Relaxed crystal structures

MgGeTeO6 (P42nm), relaxed in HSEsol:
{"group": "P4_2nm", "cell": {"a": 4.515, "c": 8.85}, "sites": [["Mg", "2a", 0, 0, 0], ["Ge", "2a", 0, 0, 0.3303], ["Te", "2a", 0, 0, 0.6663], ["O", "4c", 0.3142, 0.3142, 0.9968], ["O", "4c", 0.2971, 0.2971, 0.3234], ["O", "4c", 0.3001, 0.3001, 0.6748]]}

Ag2MgGeO4 (Pc), relaxed in r2SCAN:
{"group": "Pc", "cell": {"a": 5.577, "b": 5.591, "c": 9.004, "beta": 128.12}, "sites": [["Ag", "2a", 0, 0.1934, 0], ["Ag", "2a", 0.2211, 0.3141, 0.726], ["Mg", "2a", 0.7402, 0.3203, 0.2395], ["Ge", "2a", 0.489, 0.1775, 0.4892], ["O", "2a", 0.1395, 0.2058, 0.4495], ["O", "2a", 0.454, 0.2899, 0.2939], ["O", "2a", 0.5941, 0.1261, 0.0191], ["O", "2a", 0.7673, 0.3433, 0.6935]]}
